Relaxed point defects in ZnSeInAs (Pmn21)

Each is one defect in a periodic cell, named by the atoms that it adds and removes. Nearby atoms may have rearranged, and its site needn't be the most stable one. Unless it was free, the lattice is the bulk crystal's, which may come from another functional.

One Se vacancy (As12In12Se11Zn12, charge +2), relaxed in r2SCAN+rVV10:
47
Lattice="0 8.3104 -5.8352 0 8.3104 5.8352 12.5062 0 0" pbc="T T T"
Se 2.1 7.333 -4.466
Se 10.417 7.339 -4.453
Se 6.259 7.392 -4.449
Zn 2.592 9.316 -3.221
Zn 9.914 9.327 -3.215
In 6.252 5.173 -2.979
In 10.349 5.15 -2.899
In 2.154 5.15 -2.905
Zn 6.252 9.3 -2.888
As 0 5.343 -1.467
Se 4.216 9.234 -1.474
Se 8.286 9.235 -1.471
As 4.213 5.341 -1.394
As 8.287 5.345 -1.391
As 0.002 13.748 -1.442
As 4.231 13.662 -1.405
As 8.286 13.666 -1.403
In 12.5 3.131 -0.06
In 4.173 3.138 -0.025
In 8.309 3.137 -0.031
Zn 4.187 7.266 0.027
Zn 8.329 7.27 0.033
In 4.206 11.48 -0.027
In 8.289 11.482 -0.027
Zn 4.202 15.617 -0.009
Zn 8.326 15.619 -0.003
Zn -0.001 15.686 0.02
In 12.5 11.828 0.243
Zn 0.005 6.886 0.325
Se 2.102 7.381 1.412
Se 6.254 7.392 1.395
Se 10.412 7.382 1.412
As 6.244 2.933 1.516
As 2.054 3.019 1.51
As 10.431 3.022 1.497
As 2.128 11.247 1.513
As 10.367 11.248 1.517
As 6.248 11.253 1.537
In 6.26 5.159 2.838
In 2.148 5.175 2.96
In 10.367 5.172 2.955
Zn 2.08 9.309 2.966
Zn 6.25 9.302 2.963
Zn 10.421 9.308 2.968
Se 4.157 9.246 4.315
Se 8.343 9.243 4.314
Se 12.504 9.26 4.3

One Se vacancy (As12In12Se11Zn12, charge -2), relaxed in r2SCAN+rVV10:
47
Lattice="0 8.3104 -5.8352 0 8.3104 5.8352 12.5062 0 0" pbc="T T T"
Se 2.099 7.327 -4.467
Se 6.252 7.372 -4.414
Se 10.49 7.591 -4.263
In 1.927 5.004 -3.094
In 10.486 5.248 -2.928
Zn 6.312 9.339 -2.897
In 6.194 5.168 -2.849
Zn 1.951 9.044 -2.596
Zn 10.565 9.68 -2.563
Se 4.285 9.189 -1.51
Se 8.329 9.322 -1.46
As 4.017 5.235 -1.426
As 8.343 5.402 -1.411
As 4.143 13.591 -1.389
As 0.036 5.431 -1.331
As 12.446 13.536 -1.308
As 8.403 13.706 -1.344
Zn 0.868 7.749 -0.81
In 12.15 10.857 -0.623
In 0.025 3.146 0.028
In 8.328 3.184 -0.036
Zn 4.199 7.226 0.003
In 4.08 11.371 0.028
Zn 4.163 15.575 -0.006
Zn 12.479 15.58 0.025
In 4.071 3.091 0.108
Zn 8.39 7.346 0.071
In 8.353 11.507 0.1
Zn 8.416 15.657 0.123
Se 10.495 7.487 1.305
As 1.796 11.138 1.25
Se 2.138 7.314 1.395
Se 6.264 7.344 1.418
As 6.259 3.003 1.532
As 10.393 3.074 1.529
As 6.198 11.303 1.547
As 10.513 11.346 1.52
As 2.01 2.78 1.714
In 10.47 5.352 2.847
Zn 2.029 9.322 2.851
Zn 6.211 9.32 2.939
Zn 10.364 9.354 2.889
In 1.997 5.12 2.951
In 6.286 5.174 3
Se 4.111 9.25 4.319
Se 12.474 9.237 4.319
Se 8.304 9.252 4.346

One Se vacancy (As12In12Se11Zn12, charge +1, atomic moments summing to 0.5 μB), relaxed in r2SCAN+rVV10:
47
Lattice="0 8.3104 -5.8352 0 8.3104 5.8352 12.5062 0 0" pbc="T T T"
Se 2.089 7.376 -4.443
Se 6.257 7.397 -4.435
Se 10.424 7.383 -4.434
Zn 2.551 9.359 -3.167
Zn 9.975 9.367 -3.148
In 2.089 5.14 -2.96
In 10.411 5.146 -2.95
In 6.252 5.183 -2.938
Zn 6.254 9.322 -2.886
Se 4.224 9.253 -1.458
Se 8.283 9.255 -1.457
As 0 5.349 -1.427
As 4.161 5.345 -1.423
As 8.337 5.346 -1.415
As 4.208 13.653 -1.384
As 8.314 13.656 -1.381
As 0.005 13.64 -1.337
In 12.488 11.205 -0.253
In 12.501 3.114 -0.041
In 4.17 3.16 -0.023
In 8.318 3.155 -0.023
Zn 4.179 7.263 0.023
Zn 8.328 7.266 0.026
In 4.156 11.483 0.045
In 8.337 11.483 0.048
Zn 0 15.648 0.011
Zn 4.188 15.617 0.003
Zn 8.331 15.62 0.008
Zn 0.003 6.962 0.313
Se 2.104 7.403 1.418
Se 6.251 7.382 1.404
Se 10.405 7.407 1.415
As 6.245 2.963 1.52
As 2.064 3.055 1.524
As 10.428 3.055 1.519
As 2.006 11.267 1.46
As 6.246 11.277 1.548
As 10.48 11.272 1.473
In 6.262 5.166 2.892
Zn 2.091 9.37 2.939
Zn 10.41 9.369 2.943
In 2.092 5.218 2.99
In 10.428 5.22 2.985
Zn 6.25 9.318 2.961
Se -0.001 9.249 4.302
Se 4.156 9.255 4.323
Se 8.344 9.253 4.322

One Se vacancy (As12In12Se11Zn12, charge -1, atomic moments summing to 0.6 μB), loosely relaxed in r2SCAN+rVV10:
47
Lattice="0 8.3104 -5.8352 0 8.3104 5.8352 12.5062 0 0" pbc="T T T"
Se 2.082 7.413 -4.382
Se 6.233 7.367 -4.404
Se 10.437 7.383 -4.428
Zn 9.989 9.376 -3.135
In 1.989 5.113 -2.996
In 10.499 5.129 -2.925
In 6.206 5.154 -2.856
Zn 6.193 9.33 -2.889
Zn 1.822 9.174 -2.531
Se 4.167 9.228 -1.478
Se 8.26 9.258 -1.457
As 4.074 5.276 -1.375
As 8.358 5.37 -1.423
As 4.117 13.645 -1.385
As 8.354 13.663 -1.401
As 0.021 5.476 -1.322
As 12.489 13.539 -1.297
Zn 0.649 7.824 -0.667
In 0.016 10.916 -0.423
In 0.053 3.166 0.01
In 8.326 3.179 -0.021
Zn 4.227 7.264 0.033
In 4.152 11.436 0.036
Zn 0.064 15.6 -0.007
Zn 4.146 15.613 0.033
Zn 8.322 15.601 0.034
In 4.082 3.095 0.097
Zn 8.428 7.276 0.095
In 8.408 11.495 0.061
Se 10.548 7.437 1.306
Se 2.133 7.385 1.381
Se 6.293 7.36 1.423
As 1.98 11.236 1.431
As 6.247 2.984 1.535
As 10.427 3.077 1.526
As 6.271 11.297 1.534
As 10.572 11.264 1.457
As 2.014 2.836 1.706
In 1.998 5.177 2.914
In 10.477 5.326 2.908
Zn 2.089 9.333 2.917
Zn 6.255 9.33 2.948
Zn 10.401 9.314 2.885
In 6.231 5.171 2.964
Se 4.16 9.255 4.334
Se 8.342 9.251 4.342
Se 12.501 9.256 4.323

One Se vacancy (As12In12Se11Zn12, charge -3, atomic moments summing to 0.5 μB), loosely relaxed in r2SCAN+rVV10:
47
Lattice="0 8.3104 -5.8352 0 8.3104 5.8352 12.5062 0 0" pbc="T T T"
Se 2.082 7.391 -4.398
Se 6.25 7.37 -4.432
Se 10.458 7.511 -4.311
In 1.956 5.055 -3.009
In 10.512 5.17 -2.955
Zn 6.289 9.337 -2.9
In 6.219 5.17 -2.843
Zn 1.941 9.214 -2.538
Zn 10.6 9.442 -2.512
Se 4.273 9.23 -1.488
Se 8.293 9.284 -1.461
As 4.064 5.286 -1.397
As 8.372 5.361 -1.41
As 4.103 13.612 -1.382
As 0.012 5.484 -1.313
As 12.458 13.539 -1.307
As 8.381 13.655 -1.346
Zn 0.627 7.866 -0.924
In 12.35 10.777 -0.821
In 8.377 3.168 0.018
In 12.494 3.156 -0.003
Zn 4.168 7.271 0.034
Zn 4.119 15.586 0.023
Zn 12.498 15.573 0.03
In 4.069 3.112 0.085
Zn 8.363 7.314 0.066
In 4.057 11.406 0.075
In 8.41 11.459 0.114
Zn 8.408 15.63 0.071
Se 2.068 7.38 1.336
Se 10.452 7.434 1.33
As 1.786 11.218 1.321
Se 6.248 7.336 1.441
As 10.638 11.298 1.43
As 6.25 2.998 1.521
As 6.225 11.309 1.543
As 10.419 2.97 1.609
As 2.008 2.855 1.681
In 1.973 5.202 2.906
In 10.462 5.295 2.869
Zn 6.236 9.329 2.945
Zn 2.041 9.356 2.856
Zn 10.406 9.354 2.866
In 6.252 5.153 3.017
Se 4.132 9.25 4.322
Se 12.488 9.213 4.332
Se 8.331 9.264 4.337

One As vacancy (As11In12Se12Zn12, charge +3), relaxed in r2SCAN+rVV10:
47
Lattice="0 8.3104 -5.8352 0 8.3104 5.8352 12.5062 0 0" pbc="T T T"
Zn 0.002 7.842 -5.48
Se 6.255 7.372 -4.452
Se 2.112 7.379 -4.435
Se 10.4 7.377 -4.435
In 2.111 5.186 -2.896
In 6.261 5.184 -2.933
In 10.41 5.182 -2.899
Zn 2.142 9.301 -2.853
Zn 6.251 9.298 -2.929
Zn 10.359 9.294 -2.849
Se 0 9.196 -1.557
Se 4.195 9.21 -1.526
Se 8.308 9.209 -1.525
As 0.005 5.342 -1.431
As 4.189 5.347 -1.389
As 8.332 5.345 -1.389
As 4.156 13.68 -1.337
As 8.352 13.679 -1.34
In 12.505 3.166 -0.067
In 4.227 11.401 -0.073
In 8.273 11.401 -0.078
In 4.215 3.131 -0.033
In 8.293 3.128 -0.033
Zn 0.004 7.249 0.001
Zn 4.202 7.299 0.019
Zn 8.315 7.298 0.019
Zn 4.198 15.69 0.019
Zn 8.312 15.689 0.02
In 12.504 10.956 0.345
Se 2.071 7.418 1.385
Se 6.258 7.383 1.403
Se 10.443 7.414 1.39
As 2.063 2.898 1.485
As 10.443 2.892 1.487
As 2.192 11.305 1.537
As 6.252 11.296 1.519
As 10.307 11.303 1.534
As 6.254 2.981 1.556
In 2.487 5.154 2.591
In 10.024 5.15 2.592
In 6.254 5.201 2.918
Zn 6.253 9.321 2.899
Zn 2.157 9.328 2.964
Zn 10.347 9.329 2.962
Se -0.001 9.239 4.25
Se 4.203 9.255 4.31
Se 8.302 9.255 4.31

One As vacancy (As11In12Se12Zn12, charge -3), loosely relaxed in r2SCAN+rVV10:
47
Lattice="0 8.3104 -5.8352 0 8.3104 5.8352 12.5062 0 0" pbc="T T T"
Se 1.897 7.264 -4.627
Se 6.168 7.343 -4.452
Se 10.297 7.416 -4.373
In 2.021 5.133 -2.986
Zn 2.016 9.21 -3.041
In 6.251 5.132 -2.915
In 10.435 5.138 -2.934
Zn 6.273 9.323 -2.917
Zn 10.451 9.411 -2.929
In 11.388 13.716 -2.027
Se 0.019 9.108 -1.56
Se 4.153 9.223 -1.592
Se 8.337 9.261 -1.493
As 4.043 13.597 -1.537
As 8.567 13.666 -1.508
As 4.133 5.319 -1.434
As 8.349 5.339 -1.379
As 12.504 5.32 -1.363
In 12.384 11.573 -0.364
Zn 12.145 15.535 -0.254
Zn 4.086 15.509 -0.066
In 4.186 3.103 -0.022
Zn 4.209 7.311 -0.02
In 4.081 11.455 -0.045
In 8.358 11.545 -0.012
Zn 8.265 15.523 -0.007
In 12.5 3.119 0.078
Zn 8.451 7.31 0.054
Zn 12.485 7.294 0.078
In 8.52 3.214 0.167
Se 2.148 7.39 1.329
Se 6.296 7.368 1.395
As 1.925 11.282 1.398
As 2.146 2.945 1.52
As 6.295 2.988 1.508
Se 10.467 7.29 1.498
As 6.217 11.275 1.467
As 10.451 11.252 1.503
As 10.559 3.26 1.817
Zn 2.059 9.327 2.842
Zn 6.308 9.334 2.937
Zn 10.388 9.297 2.896
In 1.663 5.167 2.985
In 6.314 5.16 2.999
Se 4.17 9.219 4.263
Se 12.487 9.312 4.288
Se 8.356 9.295 4.407

One As vacancy (As11In12Se12Zn12, charge +1), relaxed in r2SCAN+rVV10:
47
Lattice="0 8.3104 -5.8352 0 8.3104 5.8352 12.5062 0 0" pbc="T T T"
Zn 12.502 7.842 -5.491
Se 6.253 7.392 -4.476
Se 2.107 7.348 -4.441
Se 10.396 7.341 -4.437
In 2.064 5.086 -2.955
In 10.444 5.072 -2.955
In 6.258 5.185 -2.933
Zn 6.248 9.272 -2.855
Zn 2.081 9.266 -2.846
Zn 10.415 9.254 -2.837
Se 4.157 9.196 -1.468
Se 8.337 9.196 -1.466
Se 12.501 9.255 -1.494
As 4.149 5.335 -1.423
As 8.364 5.328 -1.417
As -0.001 5.384 -1.415
As 4.149 13.636 -1.356
As 8.356 13.644 -1.371
In 0.009 11.821 -0.511
In 0.007 3.199 -0.023
In 4.186 3.16 0.004
In 8.337 3.154 0.009
In 4.173 11.423 0.036
In 8.34 11.431 0.025
Zn 4.173 15.672 -0.047
Zn 8.331 15.67 -0.044
Zn 4.127 7.24 0.072
Zn 8.37 7.238 0.072
Zn 0.002 7.321 0.059
As 1.93 11.316 1.327
As 10.585 11.312 1.315
Se 6.249 7.364 1.41
As 2.071 2.903 1.527
As 6.258 2.929 1.548
As 10.451 2.887 1.531
Se 2.023 7.261 1.51
Se 10.486 7.257 1.506
As 6.26 11.275 1.545
Zn 2.063 9.356 2.815
Zn 10.453 9.353 2.809
In 6.246 5.155 2.895
In 1.994 5.016 3.042
In 10.514 5.01 3.035
Zn 6.256 9.314 2.95
Se 0.003 9.287 4.262
Se 4.125 9.299 4.264
Se 8.391 9.297 4.263

One As vacancy (As11In12Se12Zn12, charge -1), relaxed in r2SCAN+rVV10:
47
Lattice="0 8.3104 -5.8352 0 8.3104 5.8352 12.5062 0 0" pbc="T T T"
Se 2.09 7.267 -4.474
Se 6.265 7.359 -4.481
Se 10.38 7.376 -4.436
In 2.067 5.054 -2.887
In 6.263 5.147 -2.947
In 10.464 5.113 -2.947
Zn 2.071 9.257 -2.95
Zn 6.187 9.308 -2.916
Zn 10.418 9.345 -2.886
Se 0.016 9.141 -1.551
Se 8.289 9.261 -1.553
Se 4.123 9.207 -1.496
As 3.953 13.592 -1.508
As 8.496 13.685 -1.54
As 8.354 5.326 -1.425
As 12.499 5.316 -1.36
As 4.175 5.364 -1.405
In 0.333 11.528 -0.273
In 8.441 11.522 -0.073
Zn 4.211 15.509 -0.077
Zn 8.32 15.604 -0.101
In 12.447 3.099 0.025
Zn 8.28 7.313 -0.029
In 4.194 11.475 -0.008
In 4.108 3.198 0.054
In 8.36 3.168 0.058
Zn 0.042 7.301 0.068
Zn 4.057 7.282 0.098
Zn 12.483 16.069 0.291
Se 10.369 7.462 1.277
As 10.648 11.362 1.309
Se 6.217 7.387 1.402
As 6.224 2.983 1.533
Se 2.025 7.18 1.535
As 6.335 11.284 1.457
As 2.009 2.976 1.583
As 10.413 3.069 1.641
As 2.156 11.167 1.579
Zn 10.422 9.405 2.766
Zn 2.162 9.177 2.924
Zn 6.265 9.348 2.931
In 6.219 5.188 2.957
In 10.917 5.414 2.977
In 1.356 4.865 3.383
Se 12.495 9.23 4.241
Se 8.393 9.318 4.271
Se 4.197 9.26 4.371

One As vacancy (As11In12Se12Zn12, charge -2, atomic moments summing to 0.6 μB), relaxed in r2SCAN+rVV10:
47
Lattice="0 8.3104 -5.8352 0 8.3104 5.8352 12.5062 0 0" pbc="T T T"
Se 1.875 7.226 -4.653
Se 6.18 7.369 -4.435
Se 10.33 7.426 -4.418
In 2.037 5.111 -2.986
In 10.457 5.151 -2.973
Zn 2.01 9.16 -3.044
In 6.257 5.145 -2.917
Zn 6.243 9.314 -2.874
Zn 10.476 9.407 -2.92
Se 4.118 9.199 -1.557
Se 0.031 9.113 -1.543
Se 8.344 9.253 -1.506
As 4.105 13.588 -1.455
As 8.427 13.687 -1.455
As 0.001 5.328 -1.379
As 4.136 5.335 -1.429
As 8.373 5.327 -1.404
In 0.105 11.642 -0.48
Zn 12.14 15.524 -0.338
In 4.174 3.122 -0.024
Zn 4.121 7.29 0.038
Zn 8.406 7.294 0.025
In 4.154 11.424 -0.001
In 8.375 11.516 -0.015
Zn 4.087 15.535 -0.025
Zn 8.262 15.596 0.004
In 12.49 3.152 0.084
Zn 0.003 7.276 0.09
In 8.496 3.227 0.17
Se 6.265 7.372 1.386
As 1.991 11.247 1.421
As 10.576 11.34 1.351
As 2.125 2.909 1.526
As 6.276 2.964 1.514
Se 2.076 7.261 1.479
Se 10.444 7.351 1.465
As 6.274 11.254 1.51
As 10.546 3.272 1.829
Zn 10.431 9.403 2.82
In 6.272 5.163 2.931
Zn 2.065 9.294 2.868
Zn 6.317 9.311 2.969
In 1.72 4.965 3.195
In 11.054 5.536 3.622
Se 4.174 9.218 4.288
Se 12.476 9.333 4.28
Se 8.409 9.335 4.377

One As vacancy (As11In12Se12Zn12, charge -4, atomic moments summing to 0.5 μB), relaxed in r2SCAN+rVV10:
47
Lattice="0 8.3104 -5.8352 0 8.3104 5.8352 12.5062 0 0" pbc="T T T"
Se 2.028 7.291 -4.489
Se 6.231 7.36 -4.439
Se 10.361 7.414 -4.398
Zn 2.013 9.249 -2.974
In 2.073 5.133 -2.929
In 6.261 5.143 -2.911
In 10.439 5.183 -2.938
Zn 6.242 9.343 -2.903
Zn 10.495 9.391 -2.924
Se 4.157 9.247 -1.528
Se 0.026 9.328 -1.491
Se 8.325 9.295 -1.521
As 3.986 13.6 -1.501
As 8.52 13.671 -1.512
As 0.001 5.315 -1.359
As 4.172 5.326 -1.386
As 8.345 5.325 -1.38
In 0.087 12.093 -0.277
Zn 12.296 14.963 -0.277
In 12.478 3.019 -0.008
In 4.14 3.098 0.003
Zn 4.157 7.313 0.029
Zn 8.342 7.332 -0.008
Zn 0.005 7.368 -0.034
In 4.087 11.477 0.022
In 8.431 11.542 0.004
Zn 4.12 15.504 -0.003
Zn 8.337 15.547 0
In 8.445 3.141 0.091
Se 10.404 7.421 1.331
Se 2.092 7.332 1.376
Se 6.261 7.352 1.41
As 2.085 2.954 1.523
As 6.26 2.996 1.512
As 1.981 11.245 1.524
As 6.267 11.283 1.474
As 10.572 11.326 1.463
As 10.483 3.174 1.685
Zn 2.016 9.263 2.914
Zn 6.281 9.325 2.928
Zn 10.489 9.351 2.865
In 6.254 5.15 3.047
In 1.514 5.081 3.132
In 11.114 5.469 3.294
Se 4.179 9.201 4.297
Se 8.371 9.262 4.316
Se 12.478 9.065 4.358

One Zn vacancy (As12In12Se12Zn11, charge -2), relaxed in r2SCAN+rVV10:
47
Lattice="0 8.3104 -5.8352 0 8.3104 5.8352 12.5062 0 0" pbc="T T T"
Se 2.085 7.374 -4.443
Se 6.257 7.378 -4.431
Se 10.427 7.369 -4.445
In 1.967 5.161 -2.875
In 6.258 5.16 -2.907
In 10.551 5.159 -2.872
Zn 1.961 9.338 -2.897
Zn 6.252 9.334 -2.885
Zn 10.517 9.331 -2.9
Se 12.494 9.118 -1.47
Se 4.143 9.243 -1.536
Se 8.358 9.241 -1.528
As 4.15 5.358 -1.417
As 8.366 5.357 -1.417
As 0.003 13.637 -1.408
As 4.156 13.633 -1.393
As 8.362 13.632 -1.395
As 0.007 5.614 -1.246
In 0.001 3.25 -0.116
In 12.503 11.357 -0.101
In 4.149 3.159 -0.005
In 8.358 3.159 -0.007
In 4.136 11.429 0.006
In 8.367 11.431 0.008
Zn 0.004 15.618 -0.006
Zn 4.164 15.601 0.018
Zn 8.35 15.598 0.018
Zn 4.136 7.303 0.068
Zn 8.382 7.297 0.073
Se 2.072 7.368 1.347
Se 10.45 7.369 1.343
Se 6.258 7.375 1.4
As 2.053 2.986 1.506
As 6.254 2.982 1.516
As 10.454 2.984 1.504
As 2.047 11.279 1.53
As 6.251 11.275 1.515
As 10.456 11.277 1.533
In 10.433 5.237 2.848
In 2.084 5.237 2.854
In 6.259 5.176 2.933
Zn 2.088 9.243 2.874
Zn 10.414 9.241 2.876
Zn 6.253 9.316 2.944
Se 4.166 9.246 4.324
Se 8.333 9.243 4.327
Se 12.502 9.255 4.3

One In vacancy (As12In11Se12Zn12, charge -3), loosely relaxed in r2SCAN+rVV10:
47
Lattice="0 8.3104 -5.8352 0 8.3104 5.8352 12.5062 0 0" pbc="T T T"
Se 2.074 7.392 -4.418
Se 6.255 7.37 -4.438
Se 10.432 7.394 -4.42
Zn 2.038 9.497 -3.006
Zn 10.424 9.507 -3.009
In 6.257 5.168 -2.865
Zn 6.244 9.362 -2.907
In 1.938 5.213 -2.827
In 10.569 5.217 -2.828
Se 12.491 9.241 -1.517
Se 4.142 9.265 -1.536
Se 8.345 9.266 -1.529
As 4.139 5.32 -1.389
As 8.372 5.319 -1.385
As 4.132 13.641 -1.43
As 8.378 13.646 -1.431
As 0.004 13.664 -1.385
As 12.504 5.009 -1.152
Zn 12.504 7.179 -0.127
Zn 12.503 15.692 -0.055
Zn 4.131 7.296 0.013
Zn 8.378 7.294 0.014
In 12.504 11.443 -0.001
In 4.134 11.458 0.009
In 8.365 11.464 0.009
Zn 4.133 15.606 0.009
Zn 8.377 15.61 0.005
In 3.985 3.139 0.116
In 8.514 3.139 0.123
As 1.663 3.006 1.282
As 10.834 3.013 1.288
Se 2.061 7.372 1.4
Se 6.255 7.385 1.395
Se 10.442 7.376 1.405
As 6.248 2.983 1.466
As 6.25 11.293 1.522
As 2.076 11.297 1.568
As 10.425 11.304 1.567
In 2.039 5.047 2.829
In 10.474 5.055 2.833
In 6.256 5.151 2.916
Zn 1.968 9.287 2.975
Zn 6.253 9.326 2.964
Zn 10.539 9.298 2.976
Se 4.157 9.258 4.328
Se 8.352 9.264 4.327
Se 0.001 9.367 4.405

One In vacancy (As12In11Se12Zn12, charge -2, atomic moments summing to 0.6 μB), loosely relaxed in r2SCAN+rVV10:
47
Lattice="0 8.3104 -5.8352 0 8.3104 5.8352 12.5062 0 0" pbc="T T T"
Se 2.057 7.372 -4.405
Se 6.246 7.366 -4.444
Se 10.429 7.391 -4.439
Zn 2.04 9.434 -2.967
Zn 10.498 9.424 -2.975
In 6.239 5.161 -2.887
Zn 6.254 9.362 -2.922
In 1.916 5.177 -2.827
In 10.573 5.222 -2.839
Se 8.37 9.281 -1.564
Se 0.007 9.227 -1.487
Se 4.157 9.269 -1.544
As 4.121 5.332 -1.398
As 8.366 5.353 -1.413
As 4.136 13.642 -1.438
As 8.367 13.636 -1.439
As 0.004 13.677 -1.367
As 12.481 4.982 -1.113
Zn 12.503 7.164 -0.108
Zn 0.003 15.709 -0.057
In 8.517 3.16 0.032
Zn 4.128 7.301 0.012
Zn 8.367 7.313 0.007
In 12.501 11.45 0.008
In 4.141 11.462 0.002
In 8.368 11.458 0.008
Zn 4.115 15.597 0.023
Zn 8.361 15.605 0.003
In 3.982 3.138 0.053
As 1.686 2.992 1.367
As 6.255 2.988 1.449
As 10.817 3.016 1.355
Se 2.065 7.38 1.4
Se 6.251 7.398 1.383
Se 10.436 7.395 1.39
As 6.253 11.281 1.519
As 2.08 11.287 1.557
As 10.424 11.308 1.571
In 2.025 5.097 2.848
In 10.486 5.122 2.85
In 6.251 5.161 2.893
Zn 1.964 9.291 2.978
Zn 6.249 9.323 2.971
Zn 10.548 9.304 2.976
Se 4.145 9.241 4.329
Se 8.359 9.255 4.323
Se 0.003 9.386 4.414

One interstitial Se atom (As12In12Se13Zn12, charge -2), relaxed in r2SCAN+rVV10:
49
Lattice="0 8.3104 -5.8352 0 8.3104 5.8352 12.5062 0 0" pbc="T T T"
Se 5.715 7.213 -4.725
Se 10.976 7.262 -4.674
Se 2.088 7.328 -4.391
Se 8.324 8.043 -3.492
Zn 6.261 9.18 -3.087
Zn 10.353 9.216 -3.01
In 2.09 5.136 -2.902
In 6.183 5.402 -2.905
In 10.521 5.415 -2.898
Zn 2.084 9.274 -2.844
As 0.1 13.536 -1.576
As 4.064 13.533 -1.591
Se 4.218 9.218 -1.535
Se 12.458 9.226 -1.53
As 8.346 5.477 -1.4
As 0.053 5.341 -1.298
As 4.134 5.351 -1.316
As 8.342 13.763 -1.274
Se 8.348 9.668 -1.026
Zn 0.34 15.477 -0.222
Zn 3.817 15.468 -0.232
In 4.224 3.084 -0.041
In 12.43 3.07 -0.033
In 8.331 3.239 -0.035
Zn 8.344 7.501 0.012
In 4.231 11.449 -0.046
In 12.453 11.446 -0.034
Zn 0.009 7.332 0.06
Zn 4.167 7.326 0.063
Zn 8.33 15.767 0.074
In 8.349 11.73 0.393
As 2.076 2.766 1.373
Se 2.086 7.392 1.412
Se 6.254 7.369 1.434
Se 10.43 7.375 1.436
As 2.092 11.307 1.441
As 6.267 2.973 1.531
As 10.388 2.974 1.543
As 6.148 11.419 1.698
As 10.539 11.429 1.713
In 2.077 4.993 2.639
Zn 6.254 9.333 2.915
Zn 10.417 9.337 2.918
Zn 2.086 9.388 2.877
In 6.308 5.165 2.963
In 10.375 5.172 2.96
Se 0.041 9.217 4.241
Se 4.126 9.218 4.246
Se 8.336 9.327 4.284

One interstitial Se atom (As12In12Se13Zn12, charge -1, atomic moments summing to 0.7 μB), relaxed in r2SCAN+rVV10:
49
Lattice="0 8.3104 -5.8352 0 8.3104 5.8352 12.5062 0 0" pbc="T T T"
Se 5.823 7.191 -4.771
Se 10.732 7.287 -4.572
Se 2.044 7.375 -4.459
Zn 5.906 9.226 -3.283
Se 8.093 8.335 -3.136
In 2.061 5.172 -2.972
In 6.228 5.302 -2.951
Zn 10.499 9.254 -2.998
In 10.511 5.28 -2.858
Zn 2.136 9.307 -2.88
As 4.071 13.572 -1.582
Se 0.092 9.216 -1.542
Se 4.194 9.243 -1.522
As 0.077 13.539 -1.469
As 4.133 5.402 -1.442
As 8.341 5.396 -1.411
As 0.069 5.354 -1.324
As 8.331 13.842 -1.318
Se 9.122 9.472 -0.819
Zn 3.834 15.533 -0.257
Zn 0.144 15.539 -0.157
In 4.158 3.19 -0.109
In 12.443 3.094 -0.045
In 8.318 3.171 -0.036
Zn 4.181 7.305 0.028
In 12.451 11.396 -0.004
In 4.168 11.486 -0.045
Zn 0.043 7.332 0.057
Zn 8.415 7.32 0.072
In 8.301 11.718 0.156
Zn 8.326 15.81 0.284
As 2.074 2.831 1.38
Se 2.117 7.378 1.411
Se 6.279 7.396 1.377
As 6.193 3.04 1.458
As 10.394 2.964 1.522
Se 10.502 7.278 1.488
As 2.073 11.288 1.473
As 6.193 11.34 1.576
As 10.434 11.38 1.638
In 2.037 5.028 2.706
In 6.29 5.2 2.928
Zn 6.279 9.322 2.917
Zn 10.393 9.306 2.898
Zn 2.085 9.354 2.896
In 10.408 5.107 3.002
Se 0.003 9.233 4.238
Se 4.148 9.265 4.241
Se 8.331 9.257 4.327

One interstitial As atom (As13In12Se12Zn12, charge +1), loosely relaxed in r2SCAN+rVV10:
49
Lattice="0 8.3104 -5.8352 0 8.3104 5.8352 12.5062 0 0" pbc="T T T"
Se 2.041 7.394 -4.358
Se 6.303 7.406 -4.313
Se 10.279 7.416 -4.321
In 2.049 5.146 -2.923
In 6.239 5.144 -2.908
In 10.362 5.157 -2.915
Zn 6.3 9.387 -2.87
Zn 10.29 9.388 -2.867
Zn 2.039 9.324 -2.812
Se 4.188 9.305 -1.582
Se 12.405 9.304 -1.578
As 4.145 5.306 -1.403
As 8.302 5.35 -1.378
As 12.455 5.306 -1.408
Se 8.294 9.268 -1.434
As 8.295 13.672 -1.411
As 4.188 13.587 -1.06
As 12.401 13.588 -1.058
In 4.223 3.02 -0.143
In 12.369 3.03 -0.135
Zn 4.292 7.348 -0.128
Zn 12.328 7.342 -0.124
In 8.3 3.184 0.027
Zn 8.303 7.281 0.047
In 8.296 11.49 0.004
Zn 8.281 15.601 0.045
In 0.011 11.286 0.17
In 4.073 11.284 0.169
Zn 4.253 15.648 0.232
Zn 12.335 15.654 0.228
Se 2.056 7.676 0.939
As 2.046 2.722 1.27
Se 6.221 7.368 1.413
Se 10.389 7.37 1.414
As 6.202 2.995 1.529
As 10.393 3.002 1.539
As 6.246 11.251 1.563
As 10.346 11.26 1.563
As 2.041 11.111 1.745
In 2.052 5.19 1.812
In 6.128 5.18 2.94
In 10.463 5.19 2.947
Zn 6.297 9.291 2.963
Zn 10.299 9.301 2.961
Zn 2.04 8.975 3.073
As 2.038 6.229 4.077
Se 4.223 9.093 4.313
Se 12.368 9.107 4.315
Se 8.295 9.251 4.397
